Relaxed structures from a DFT study of gaseous SiH3(OAc); name: (acetato)silane

They can include metastable forms and fragments. An ion may have rearranged or come apart. Learned potentials proposed many of the starting structures.

The neutral form of SiH3(OAc) (2 C, 6 H, 2 O and 1 Si atoms, singlet), relaxed in ωB97X-D3(BJ):
11
pbc="F F F"
Si -0.372 -1.941 -0.252
H -1.735 -2.49 -0.418
H 0.259 -2.49 0.965
H 0.44 -2.208 -1.456
O -0.654 -0.278 -0.081
C 0.432 0.5 0.092
C 0.094 1.957 0.232
O 1.542 0.03 0.124
H -0.571 2.093 1.087
H -0.442 2.291 -0.658
H 1.005 2.536 0.365

The cation of SiH3(OAc) (2 C, 6 H, 2 O and 1 Si atoms, charge +1, doublet), relaxed in ωB97X-D3(BJ):
11
pbc="F F F"
Si 0.708 -1.488 0.026
H 0.67 -2.27 1.261
H 1.305 -1.984 -1.214
H 2.883 -1.45 0.589
O -0.901 -0.818 -0.309
C -0.417 0.349 -0.053
C -1.154 1.614 -0.117
O 0.842 0.245 0.259
H -0.9 2.224 0.752
H -0.811 2.151 -1.009
H -2.224 1.427 -0.186

The anion of SiH3(OAc) (2 C, 6 H, 2 O and 1 Si atoms, charge -1, doublet), relaxed in ωB97X-D3(BJ):
11
pbc="F F F"
Si -0.143 -1.672 -0.185
H -1.447 -2.459 -0.406
H 0.481 -2.614 0.81
H 0.425 -1.915 -1.562
O -1.01 -0.262 0.348
C 0.147 0.473 0.578
C 0.108 1.916 0.157
O 1.142 -0.307 0.137
H -0.726 2.436 0.635
H -0.019 1.992 -0.939
H 1.043 2.412 0.428

The neutral form of SiH2(OAc) (2 C, 5 H, 2 O and 1 Si atoms, doublet), relaxed in ωB97X-D3(BJ):
10
pbc="F F F"
Si -0.775 -1.115 -1.776
H 0.382 -2.031 -1.945
H -1.081 -0.394 -3.039
O -0.028 -1.329 0.916
C -0.006 -0.185 0.539
C 0.395 1.003 1.365
O -0.358 0.149 -0.721
H -0.43 1.717 1.398
H 1.244 1.503 0.893
H 0.658 0.681 2.37

The cation of SiH2(OAc) (2 C, 5 H, 2 O and 1 Si atoms, charge +1, singlet), relaxed in ωB97X-D3(BJ):
10
pbc="F F F"
Si -0.071 -0.687 -1.771
H 1.182 -1.073 -2.417
H -1.357 -0.817 -2.454
O 0.066 0.802 -0.855
C -0.017 0.09 0.226
C 0.049 0.618 1.59
O -0.143 -1.164 -0.085
H 1.107 0.625 1.882
H -0.494 -0.036 2.272
H -0.322 1.642 1.612

The anion of SiH2(OAc) (2 C, 5 H, 2 O and 1 Si atoms, charge -1, singlet), relaxed in ωB97X-D3(BJ):
10
pbc="F F F"
Si -0.848 -0.62 -1.9
H -0.69 0.915 -1.856
H -1.932 -0.616 -0.801
O 1.967 -1.009 0.863
C 0.968 -0.573 0.311
C 0.151 0.534 0.952
O 0.556 -1.031 -0.844
H -0.876 0.196 1.098
H 0.096 1.39 0.277
H 0.608 0.813 1.9
